Relaxed structures: amorphous SiO2/HfO2 with an oxide layer of 50% Ce and 50% Yb

Each slab has the added oxide between SiO2 below and HfO2 above. Learned potentials melted, quenched and relaxed it. DFT then relaxed only its middle, for up to 12 steps.

A slab (Ce4Hf24O110Si24Yb4), relaxed in r2SCAN:
166
Lattice="10.5 0 0 0 10.5 0 0 0 30" pbc="T T F"
O 8.882 0.385 5.309
O 0.942 1.291 5.402
O 3.593 0.827 5.536
O 0.524 9.231 5.531
O 6.196 0.616 5.621
O 0.556 6.672 5.763
Si 10.387 0.167 5.889
O 2.601 3.229 6.044
Si 2.325 1.642 6.145
O 7.774 2.646 6.102
Si 7.65 1.052 6.155
O 9.667 4.363 6.26
O 2.803 8.039 6.268
Si 1.197 8.036 6.384
Si 4.857 0.524 6.519
O 7.023 5.058 6.525
O 5.389 7.23 6.451
Si 0.125 5.529 6.83
Si 8.195 3.984 6.881
O 4.294 5.002 6.856
Si 5.708 5.776 7.112
Si 4.173 8.086 7.128
O 4.696 9.592 7.221
Si 2.924 4.26 7.259
O 10.269 0.291 7.499
O 1.544 5.079 7.49
O 7.701 0.554 7.707
O 2.305 1.253 7.748
O 4.858 1.587 7.777
O 9.619 6.216 7.923
O 0.794 8.129 7.981
O 8.791 8.791 8.403
Si 8.999 10.402 8.409
O 8.339 3.732 8.478
O 3.883 7.493 8.622
Si 3.509 1.893 8.655
O 3.242 3.494 8.664
O 5.988 5.991 8.7
Si 9.894 7.629 8.66
Si 4.945 6.806 9.722
O 9.114 0.361 9.933
Si 8.404 3.541 10.084
O 3.674 1.351 10.166
O 10.066 7.361 10.227
O 9.963 3.201 10.418
O 7.45 2.283 10.494
O 6.041 7.762 10.468
O 3.887 6.03 10.629
Yb 1.889 6.676 10.793
O 6.691 10.178 10.8
Si 7.866 0.768 10.938
O 8.021 4.818 11.049
Yb 8.066 6.989 11.156
O 1.776 2.525 11.393
Si 0.558 3.532 11.58
O 0.962 5.055 11.591
Si 3.046 1.588 11.659
O 4.263 8.871 11.731
Si 5.946 9.041 11.806
O 2.337 0.206 12.201
O 1.865 8.107 12.217
O 8.584 0.783 12.387
O 7.045 8.072 12.589
Si 2.937 9.21 12.627
O 4.025 2.208 12.784
O 10.34 3.078 13.015
O 9.102 6.45 13.043
O 5.747 10.091 13.132
O 6.849 3.143 13.296
Ce 8.519 4.287 13.41
Ce 10.296 0.56 13.539
O 10.11 8.939 13.668
Si 9.957 7.392 14.091
Hf 5.211 2.777 14.259
O 3.156 9.394 14.264
O 0.811 6.525 14.431
O 4.665 4.629 14.688
Hf 5.12 9.535 14.836
O 5.08 7.382 14.937
O 8.995 1.301 15.079
O 7.507 5.263 15.241
O 5.403 1.03 15.268
O 1.083 1.007 15.472
Si 4.519 5.976 15.57
O 9.275 7.304 15.592
O 6.991 9.46 15.749
O 9.364 3.785 16.022
Yb 7.181 7.336 15.966
O 6.796 2.901 16.085
Hf 7.319 0.885 16.174
O 3.041 5.823 16.278
Si 7.804 4.138 16.384
Ce 0.745 6.254 16.503
Hf 10.492 2.129 16.684
Ce 2.24 10.045 16.843
O 5.505 5.942 16.885
O 1.088 8.335 16.874
O 4.406 9.583 16.997
O 1.228 3.776 17.157
O 4.068 2.643 17.317
O 8.875 1.125 17.527
Hf 3.056 4.273 17.797
O 7.682 4.521 17.947
O 7.192 7.589 18.051
O 6.407 0.787 18.167
O 1.188 1.32 18.184
O 1.961 5.955 18.672
O 9.815 5.996 18.695
Hf 5.85 6.208 18.833
Hf 5.2 2.393 18.931
O 2.614 9.408 18.94
Hf 4.983 9.602 18.923
O 4.981 4.42 18.993
Hf 8.277 0.769 19.423
O 4.683 7.697 19.449
O 9.691 9.755 19.445
O 9.653 2.465 19.509
Yb 8.702 7.846 19.53
Hf 8.794 4.271 19.649
O 4.165 0.806 19.652
O 2.826 3.539 19.671
Si 0.706 5.991 19.672
Hf 1.154 2.42 19.97
O 7.154 2.575 19.951
O 7.029 9.587 19.976
O 7.455 5.942 20.106
Hf 1.103 9.441 20.175
O 0.341 4.533 20.355
O 0.465 7.458 20.354
O 1.117 0.737 20.911
O 4.94 2.528 21.185
O 4.998 5.934 21.157
O 4.853 9.486 21.303
O 8.335 0.759 21.612
O 8.361 4.174 21.652
Hf 3.847 4.256 21.702
O 8.322 7.821 21.671
O 2.454 9.223 21.743
Hf 3.998 0.781 21.787
O 2.526 2.533 21.82
O 2.585 5.98 21.773
Hf 4.008 7.649 21.792
Hf 6.863 2.475 22.031
Hf 6.863 5.979 22.03
Hf 6.863 9.476 22.034
O 5.975 4.227 22.648
O 5.973 0.726 22.656
O 10.448 2.467 22.687
O 10.447 5.972 22.69
O 5.972 7.726 22.657
O 10.447 9.47 22.698
Hf 9.385 0.724 23.403
Hf 9.387 4.225 23.39
Hf 9.385 7.725 23.399
O 3.025 0.722 23.576
Hf 1.699 2.472 23.623
O 3.027 4.226 23.575
Hf 1.7 5.973 23.625
O 3.029 7.725 23.587
Hf 1.7 9.47 23.629
O 8.171 2.474 23.75
O 8.169 5.969 23.746
O 8.168 9.47 23.756
O 0.66 0.725 24.472
O 0.66 4.22 24.463
O 0.659 7.719 24.47

A slab (Ce4Hf24O110Si24Yb4), relaxed in r2SCAN:
166
Lattice="10.5 0 0 0 10.5 0 0 0 29" pbc="T T F"
O 8.595 2.858 5.05
O 0.786 3.398 5.226
O 10.207 0.818 5.314
O 5.875 2.416 5.371
O 2.65 5.409 5.388
O 3.262 2.797 5.524
O 3.583 8.041 5.598
O 1.741 9.798 5.59
Si 10.053 2.413 5.652
O 4.184 0.282 5.81
Si 2.167 3.931 5.929
Si 7.246 3.088 5.951
O 9.866 8.601 6.008
Si 4.482 1.883 6.055
Si 0.245 10.005 6.124
O 7.181 4.684 6.233
O 5.073 6.066 6.162
Si 3.532 6.531 6.202
O 7.477 7.368 6.2
Si 3.209 9.513 6.185
Si 6.567 6.095 6.736
Si 8.673 8.107 7.032
O 10.048 2.59 7.262
O 7.49 2.323 7.36
O 4.572 2.184 7.644
O 2.063 4.099 7.564
O 2.935 6.519 7.722
O 0.291 10.341 7.714
O 3.147 9.309 7.788
O 8.343 9.506 7.827
Si 8.811 2.454 8.282
O 8.938 7.068 8.301
O 6.499 6.269 8.357
Si 2.335 5.307 8.634
Si 9.527 10.202 8.724
Si 4.6 1.45 9.128
O 8.933 1.141 9.208
O 8.656 3.675 9.335
Si 7.613 6.948 9.314
O 5.831 0.336 9.428
Si 3.118 9.476 9.356
O 3.262 0.609 9.53
O 1.06 5.733 9.505
O 3.492 4.795 9.65
O 1.791 8.683 9.742
O 6.992 8.341 9.845
O 4.377 8.744 10.061
O 9.907 9.545 10.127
O 4.904 2.642 10.212
Si 5.838 9.369 10.358
O 7.974 5.968 10.52
Si 8.546 4.483 10.774
Si 3.86 3.799 10.896
Si 0.657 8.838 10.878
Si 0.677 5.899 11.083
O 2.546 2.933 11.296
O 10.072 4.693 11.345
O 0.089 7.384 11.291
Ce 7.075 1.57 11.37
O 7.738 3.631 11.83
O 6.098 9.815 11.852
O 1.458 9.677 11.991
O 4.543 4.577 12.123
O 1.782 5.56 12.165
O 8.287 0.558 12.409
Ce 0.995 2.994 12.75
O 5.967 1.684 13.222
O 0.117 1.386 13.365
Yb 3.424 5.757 13.491
Si 1.886 9.38 13.557
O 3.081 8.207 13.655
O 0.547 8.616 14.04
Yb 6.897 10.31 14.001
O 2.395 0.197 14.302
O 2.605 3.903 14.293
Ce 6.435 3.225 14.679
O 8.716 9.528 14.842
O 0.077 3.498 14.923
O 7.785 4.58 14.927
O 5.155 9.436 14.988
O 4.492 6.705 15.061
Si 4.029 8.242 15.104
O 7.918 1.568 15.168
Si 9.915 8.46 15.203
O 9.445 6.968 15.31
Ce 9.909 0.993 15.517
Si 1.605 3.728 15.585
Yb 3.63 0.516 16.07
Yb 9.505 5.096 16.14
O 5.375 1.976 16.19
O 1.856 2.243 16.237
O 1.4 5.175 16.267
O 3.044 8.861 16.257
O 0.146 9.267 16.444
O 10.186 1.033 17.682
O 8.14 4.409 17.66
O 7.625 0.161 17.873
O 2.344 0.288 17.932
Hf 1.511 8.727 17.921
O 5.059 0.097 17.952
O 0.105 3.805 18.014
O 0.128 7.032 17.982
O 2.631 7.056 17.985
O 7.862 7.343 17.985
Hf 6.326 1.811 18.082
O 2.682 3.75 18.095
O 5.6 3.822 18.14
O 5.388 7.268 18.061
Hf 1.399 2.116 18.369
Hf 1.487 5.449 18.403
Hf 6.683 5.623 18.425
Hf 6.62 8.958 18.432
O 8.014 2.172 19.326
Hf 9.155 0.375 19.37
Hf 4.068 3.755 19.532
Hf 9.179 3.854 19.456
Hf 3.97 7.215 19.515
Hf 9.285 7.34 19.462
Hf 3.802 0.186 19.56
O 2.81 8.929 19.609
O 0.093 9.157 19.561
O 2.834 1.977 19.816
O 8.085 9.08 19.802
O 5.332 1.89 19.858
O 2.901 5.469 19.884
O 8.068 5.588 19.875
O 0.05 2.007 19.969
O 0.112 5.496 19.983
O 5.371 5.535 19.993
O 5.34 9.025 19.994
O 4.206 0.267 21.605
O 9.456 0.272 21.599
O 4.202 3.77 21.602
O 9.451 3.772 21.6
O 4.205 7.27 21.605
O 9.454 7.264 21.602
O 1.482 0.265 21.801
O 6.734 0.267 21.791
O 1.48 3.767 21.805
O 6.729 3.766 21.793
O 1.482 7.26 21.803
O 6.731 7.267 21.793
Hf 0.367 2.016 22.086
Hf 5.616 2.016 22.083
Hf 0.365 5.513 22.092
Hf 5.615 5.516 22.082
Hf 0.369 9.014 22.086
Hf 5.615 9.017 22.087
Hf 2.953 0.264 23.19
Hf 8.203 0.267 23.182
Hf 2.954 3.764 23.191
Hf 8.2 3.766 23.184
Hf 2.953 7.263 23.192
Hf 8.2 7.265 23.184
O 1.804 2.015 23.617
O 4.246 2.015 23.556
O 7.053 2.016 23.609
O 9.494 2.018 23.555
O 1.806 5.513 23.623
O 4.249 5.516 23.559
O 7.053 5.517 23.608
O 9.495 5.515 23.564
O 1.804 9.012 23.615
O 4.247 9.018 23.562
O 7.054 9.017 23.61
O 9.495 9.019 23.552

A slab (Ce4Hf24O110Si24Yb4), relaxed in r2SCAN:
166
Lattice="10.5 0 0 0 10.5 0 0 0 29" pbc="T T F"
O 8.186 3.61 5.238
O 2.804 2.815 5.256
O 5.684 2.677 5.404
O 4.209 0.537 5.467
O 9.304 6.249 5.494
O 7.726 0.898 5.621
O 0.268 4.088 5.577
O 0.856 7.983 5.679
Si 4.201 2.12 5.829
Si 7.235 2.443 5.912
Si 9.264 4.665 5.911
O 8.827 8.846 5.92
O 6.186 9.282 5.9
O 3.549 8.567 5.987
Si 1.425 3.113 6.148
Si 9.853 7.605 6.23
Si 4.667 9.713 6.288
Si 7.643 9.903 6.313
O 0.707 1.694 6.542
Si 2.077 8.446 6.662
O 1.689 9.894 7.267
O 4.124 2.274 7.435
O 7.365 2.613 7.534
O 1.978 3.761 7.533
O 8.797 4.752 7.465
Si 0.971 0.713 7.825
O 2.145 7.383 7.895
O 10.065 7.369 7.857
O 4.688 10.034 7.876
O 7.71 10.076 7.924
Si 2.926 2.761 8.402
Si 7.881 3.848 8.452
O 10.11 0.345 8.587
O 1.993 1.491 8.832
Si 8.577 0.858 8.936
Si 0.854 7.152 8.86
O 8.728 2.538 9.258
O 7.027 4.756 9.347
O 0.953 5.576 9.258
Si 4.831 9.586 9.422
O 3.03 3.739 9.722
O 3.751 8.448 9.848
O 6.261 8.926 9.831
O 5.173 6.241 9.89
O 4.587 0.421 10.338
Si 1.988 4.883 10.298
O 0.79 7.989 10.255
O 7.973 0.353 10.36
Si 6.183 5.222 10.629
O 8.869 8.46 10.625
Si 4.076 7.098 10.688
Si 7.513 9.339 10.76
O 2.816 6.124 10.936
O 5.529 4.022 11.406
Si 10.305 8.643 11.372
O 1.03 4.312 11.466
O 7.221 6.047 11.613
Si 4.157 0.627 11.885
O 0.373 10.074 11.858
O 4.704 7.44 12.142
O 3.236 1.919 12.278
O 7.107 9.236 12.326
O 3.288 9.858 12.424
O 5.433 0.933 12.857
O 10.047 7.897 12.889
O 7.85 2.085 12.954
Si 0.512 4.059 12.956
O 0.553 2.473 13.211
Yb 4.959 3.164 13.165
O 9.398 4.453 13.165
Ce 1.524 0.665 13.351
Ce 7.747 6.471 13.523
Hf 7.271 0.279 13.652
Si 8.34 3.319 13.852
Ce 4.223 8.346 13.939
O 1.413 4.896 14.005
O 4.17 4.972 14.03
O 7.002 4.285 14.111
O 9.026 10.043 14.173
Si 9.997 8.77 14.341
Si 2.77 5.434 14.723
O 2.772 7.053 14.821
O 0.913 9.394 14.834
O 5.924 9.507 14.791
O 6.292 6.817 14.94
O 3.296 10.172 15.046
O 9.063 2.796 15.18
O 4.33 2.539 15.26
O 9.315 7.699 15.378
O 6.823 1.247 15.472
Hf 4.909 0.632 15.844
O 1.469 1.636 15.983
Yb 5.415 4.709 16.079
O 2.938 4.786 16.212
Hf 1.929 10.318 16.629
Hf 8.076 2.165 16.782
Yb 6.497 8.119 16.77
Hf 2.82 2.871 16.932
O 7.271 3.901 16.905
O 5.104 9.621 17.221
O 3.536 0.998 17.306
O 8.116 9.519 17.337
O 5.258 6.355 17.507
Hf 9.545 7.919 17.502
O 0.273 9.563 17.55
O 4.74 3.283 17.708
O 7.899 6.815 17.816
O 9.571 2.818 17.936
O 0.028 6.213 17.856
Yb 8.681 4.884 18.32
O 2.6 9.319 18.335
O 1.779 3.643 18.509
O 7.045 1.452 18.572
Hf 4.419 9.652 19.073
O 1.539 1.018 19.215
O 6.378 8.729 19.223
Hf 7.875 10.042 19.242
Hf 0.312 2.546 19.426
Hf 5.66 2.843 19.351
Ce 1.587 5.856 19.376
Hf 5.611 6.226 19.425
O 6.848 4.556 19.474
O 9.382 8.607 19.539
Hf 0.835 9.687 19.531
O 9.549 0.81 19.872
O 4.646 1.029 19.872
O 10.088 4.476 19.925
O 4.336 4.696 19.874
O 1.266 7.743 19.881
O 4.197 7.747 19.886
O 2.739 2.73 21.463
O 7.989 2.739 21.466
O 2.744 6.236 21.462
O 7.992 6.235 21.467
O 2.742 9.742 21.466
O 7.993 9.735 21.467
O 0.017 2.736 21.662
O 5.267 2.734 21.66
O 0.02 6.234 21.656
O 5.27 6.237 21.663
O 0.019 9.735 21.664
O 5.272 9.736 21.657
Hf 4.156 4.485 21.946
Hf 4.157 7.987 21.948
Hf 4.153 0.984 21.95
Hf 9.405 0.985 21.95
Hf 9.403 4.485 21.95
Hf 9.405 7.984 21.951
Hf 1.491 2.734 23.049
Hf 6.738 2.734 23.05
Hf 1.491 6.233 23.045
Hf 6.74 9.735 23.05
Hf 6.742 6.234 23.053
Hf 1.491 9.735 23.052
O 2.784 0.987 23.426
O 8.033 0.987 23.421
O 2.786 4.484 23.416
O 8.035 4.487 23.425
O 2.785 7.987 23.418
O 8.036 7.985 23.423
O 0.342 0.986 23.477
O 5.591 0.984 23.476
O 0.344 4.488 23.475
O 5.593 4.485 23.475
O 0.344 7.982 23.476
O 5.594 7.989 23.478

A slab (Ce4Hf24O110Si24Yb4), relaxed in r2SCAN:
166
Lattice="10.5 0 0 0 10.5 0 0 0 29" pbc="T T F"
O 7.322 1.73 5.302
O 6.641 9.567 5.382
O 9.236 10.458 5.41
O 0.609 8.67 5.527
O 7.77 4.581 5.62
O 7.495 7.1 5.568
O 1.306 0.767 5.77
O 10.034 6.24 5.833
Si 7.697 0.242 5.854
O 2.22 6.694 6.027
O 4.83 7.526 5.969
Si 6.352 8.117 6.114
Si 0.179 10.134 6.065
O 3.028 2.708 6.241
Si 7.357 3.101 6.208
Si 8.454 5.959 6.21
O 4.219 4.967 6.33
Si 0.727 7.261 6.327
Si 3.73 6.478 6.594
O 5.844 3.1 6.826
Si 1.938 1.7 6.942
Si 4.263 3.494 6.997
O 8.655 2.882 7.137
O 7.672 0.173 7.488
O 0.671 2.4 7.743
O 6.643 8.289 7.696
O 0.143 10.117 7.695
O 8.443 6.073 7.843
O 0.541 7.594 7.928
O 2.887 0.908 8.029
O 3.634 6.554 8.191
Si 9.725 2.888 8.324
Si 7.491 9.409 8.497
O 3.903 3.24 8.589
Si 0.024 8.908 8.776
O 5.78 4.888 8.869
O 10.012 4.357 8.959
O 8.901 8.801 8.983
Si 3.484 1.761 9.284
Si 9.127 5.698 9.286
Si 4.74 6.03 9.323
O 9.227 1.819 9.402
O 6.599 9.89 9.77
O 4.9 1.434 9.965
O 10.109 6.657 10.122
O 5.697 7.121 10.085
O 0.816 8.963 10.15
O 2.359 1.838 10.436
Ce 5.983 3.258 10.406
O 7.886 5.622 10.4
O 4.032 5.321 10.629
Si 9.287 1.587 11.014
Si 0.572 7.599 11.016
O 1.759 4.274 11.066
Si 6.895 6.716 11.124
O 2.019 6.917 11.137
Si 6.288 9.487 11.302
O 9.36 0.07 11.435
O 7.914 2.391 11.47
Si 2.685 5.508 11.519
O 7.418 8.219 11.516
O 0.045 2.409 11.616
Si 1.609 2.735 11.554
O 4.766 9.133 11.764
O 5.556 3.009 12.365
O 10.43 7.94 12.448
O 6.877 10.435 12.464
O 6.472 6.106 12.557
O 2.238 2.638 13.054
O 2.927 5.538 13.116
Yb 8.816 9.353 13.056
O 0.266 5.197 13.3
Si 4.201 9.049 13.338
Ce 7.051 1.888 13.515
O 2.646 8.709 13.596
O 5.055 7.843 14.011
O 4.542 10.491 14.045
Si 6.307 6.833 14.053
O 8.742 0.749 14.227
Yb 1.099 7.441 14.188
O 8.258 3.922 14.253
Hf 1.958 4.222 14.266
Si 9.651 4.721 14.384
O 7.622 7.774 14.41
O 10.103 8.866 15.01
O 1.229 1.027 15.228
O 6.127 5.71 15.164
Ce 3.261 1.168 15.321
O 0.182 3.824 15.347
O 9.524 6.086 15.312
O 3.31 3.552 15.593
O 6.312 2.064 15.736
O 1.879 5.808 15.772
Hf 9.985 0.403 15.896
Yb 7.032 4.153 16.181
Hf 8.65 7.88 16.22
O 8.106 9.797 16.475
Hf 0.214 5.188 17.018
O 8.966 1.717 17.141
Hf 3.483 4.935 17.102
O 3.55 0.369 17.178
Hf 7.073 0.873 17.18
O 8.775 4.552 17.358
O 0.206 10.048 17.487
O 5.465 4.709 17.565
O 10.045 7.019 17.568
O 3.975 6.814 17.777
O 7.336 7.371 17.826
O 0.493 3.298 17.996
O 5.888 10.339 18.277
O 1.856 5.363 18.399
O 7.066 2.573 18.506
O 3.486 3.402 18.458
Hf 9.048 3.135 18.79
Hf 5.738 6.665 18.879
Hf 4.075 10.445 19.041
O 2.277 9.162 19.171
Hf 5.486 3.533 19.339
Yb 8.842 6.69 19.321
Hf 0.54 10.276 19.34
O 2.148 1.191 19.434
Hf 1.771 3.065 19.456
O 7.029 5.247 19.514
Ce 2.551 7.15 19.498
O 10.016 1.614 19.834
O 9.862 4.879 19.828
O 4.641 8.356 19.798
O 4.766 1.681 19.891
O 4.452 5.301 19.929
O 9.984 8.597 19.901
O 0.857 3.342 21.485
O 6.105 3.347 21.478
O 0.858 6.848 21.483
O 6.106 6.844 21.476
O 0.858 10.344 21.488
O 6.107 10.344 21.478
O 3.576 3.345 21.669
O 8.83 3.346 21.677
O 3.58 6.846 21.677
O 8.829 6.848 21.672
O 3.579 10.348 21.67
O 8.832 10.345 21.678
Hf 4.696 1.597 21.957
Hf 9.947 1.596 21.969
Hf 4.693 5.095 21.959
Hf 9.943 5.098 21.963
Hf 4.696 8.597 21.957
Hf 9.948 8.595 21.968
Hf 2.109 3.344 23.067
Hf 7.357 3.345 23.064
Hf 2.109 6.845 23.068
Hf 7.356 6.845 23.062
Hf 2.114 10.345 23.069
Hf 7.359 10.344 23.064
O 0.815 1.597 23.445
O 6.063 1.598 23.431
O 0.812 5.099 23.436
O 6.059 5.096 23.434
O 0.817 8.594 23.443
O 6.064 8.596 23.432
O 3.259 1.595 23.486
O 8.504 1.595 23.49
O 3.254 5.091 23.488
O 8.502 5.098 23.487
O 3.26 8.598 23.487
O 8.505 8.593 23.491

A slab (Ce4Hf24O110Si24Yb4), relaxed in r2SCAN:
166
Lattice="10.5 0 0 0 10.5 0 0 0 29" pbc="T T F"
O 2.17 0.05 5.11
O 4.675 0.869 5.135
O 9.89 1.242 5.069
O 7.197 1.579 5.312
O 4.207 8.718 5.472
O 5.341 3.475 5.59
Si 3.661 10.243 5.74
Si 0.76 0.581 5.763
O 4.379 6.017 5.849
Si 5.706 1.906 5.855
O 2.787 3.875 5.952
Si 8.631 1.666 6.063
Si 4.265 4.461 6.304
Si 4.683 7.5 6.462
O 0.191 9.733 6.469
O 0.354 4.46 6.62
O 1.183 1.843 6.688
O 8.65 3.185 6.652
O 6.298 7.531 6.724
Si 1.56 3.396 6.899
O 8.454 5.859 7.027
O 8.646 0.603 7.305
Si 9.352 4.511 7.256
O 3.704 10.429 7.365
O 5.608 1.663 7.472
Si 7.62 7.162 7.611
O 8.622 8.437 7.608
Si 9.533 9.768 7.612
O 3.813 7.754 7.818
O 4.452 4.374 7.929
Si 4.726 0.668 8.395
O 2.054 3.38 8.445
O 9.582 4.357 8.852
Si 3.131 4.445 9.039
O 2.598 5.989 8.974
O 5.861 10.168 9.025
O 10.074 10.075 9.072
O 7.237 6.992 9.152
Si 3.792 7.066 9.302
Yb 7.6 0.754 9.445
O 4.147 1.544 9.658
O 4.997 5.97 9.722
O 7.433 4.695 10.306
Si 6.522 6.033 10.273
Si 9.065 4.649 10.377
O 3.905 8.187 10.422
O 6.556 1.932 10.619
O 2.964 4.136 10.627
O 8.073 9.502 10.568
Si 9.696 9.618 10.614
O 9.674 6.061 10.833
O 0.113 8.401 11.036
Si 5.027 1.695 11.1
O 9.979 0.517 11.36
Ce 5.779 8.96 11.377
O 9.553 3.544 11.459
O 1.747 6.376 11.529
O 6.523 6.779 11.693
Si 0.23 6.937 11.721
O 4.882 0.271 11.855
Si 2.429 4.959 11.931
O 4.621 2.824 12.16
O 1.258 4.216 12.817
Si 10.26 3.537 12.945
O 3.709 5.129 12.888
Si 9.95 0.589 13.001
O 10.325 6.905 13.263
O 6.588 8.871 13.296
O 0.158 2.022 13.378
Si 4.689 3.893 13.392
O 8.427 0.561 13.516
O 6.174 4.462 13.63
O 0.398 9.966 13.596
O 9.427 4.129 14.18
Ce 6.765 6.525 14.168
O 3.938 3.184 14.673
Hf 7.265 10.09 14.866
O 4.987 6.195 15.242
Ce 0.22 6.139 15.266
O 8.504 6.457 15.548
O 5.377 0.074 15.65
Yb 0.451 9.87 15.624
Ce 2.205 2.559 15.711
O 6.56 8.194 15.715
O 8.874 9.26 15.667
O 2.7 0.2 15.873
O 2.446 5.987 15.905
O 7.586 1.331 16.056
Yb 9.14 2.865 16.178
O 0.335 1.394 16.34
O 0.527 4.163 16.265
Si 3.867 6.646 16.313
O 0.714 7.962 16.394
O 3.812 8.306 16.416
Si 4.059 9.926 16.372
Hf 7.931 7.932 17.021
Hf 6.371 1.117 17.636
O 7.637 3.37 17.709
O 4.395 5.967 17.773
O 2.257 2.653 17.853
O 7.263 9.773 17.851
O 4.497 10.463 17.89
O 7.137 6.296 18.009
O 9.729 6.599 18.037
O 5.072 2.813 18.075
O 9.96 9.921 18.139
O 10.095 2.808 18.289
Hf 6.145 4.612 18.367
Yb 0.863 4.677 18.447
Hf 0.639 8.145 18.432
Hf 0.779 1.082 18.565
O 1.952 9.685 18.564
O 1.896 6.696 18.792
O 7.502 1.266 19.377
Hf 3.595 2.788 19.569
Hf 8.511 9.939 19.601
Hf 8.645 2.958 19.654
Hf 3.578 6.247 19.674
Hf 8.537 6.366 19.7
O 7.673 8.144 19.726
Hf 3.598 10.046 19.688
O 2.456 4.452 19.773
O 2.28 1.241 19.901
O 7.44 4.601 19.935
O 9.977 1.105 20.142
O 4.899 4.657 20.055
O 9.979 4.698 20.1
O 4.311 8.145 20.05
O 4.797 1.124 20.181
O 10.144 8.142 20.172
O 3.586 2.888 21.773
O 8.837 2.881 21.769
O 3.578 6.397 21.777
O 8.83 6.391 21.77
O 3.576 9.894 21.774
O 8.827 9.892 21.767
O 0.864 2.889 21.961
O 6.113 2.889 21.961
O 0.857 6.391 21.968
O 6.105 6.392 21.971
O 0.855 9.892 21.968
O 6.104 9.89 21.969
Hf 4.992 1.141 22.256
Hf 10.242 1.141 22.253
Hf 4.997 4.638 22.257
Hf 10.248 4.637 22.252
Hf 4.99 8.143 22.262
Hf 10.242 8.142 22.254
Hf 2.329 2.889 23.355
Hf 7.581 2.886 23.352
Hf 2.328 6.391 23.359
Hf 7.58 6.389 23.354
Hf 2.325 9.892 23.358
Hf 7.577 9.89 23.354
O 3.62 1.141 23.73
O 8.87 1.136 23.727
O 3.624 4.64 23.726
O 8.875 4.635 23.72
O 3.619 8.146 23.734
O 8.871 8.141 23.724
O 1.178 1.144 23.783
O 6.43 1.142 23.782
O 1.184 4.638 23.781
O 6.436 4.637 23.782
O 1.178 8.142 23.781
O 6.431 8.14 23.784
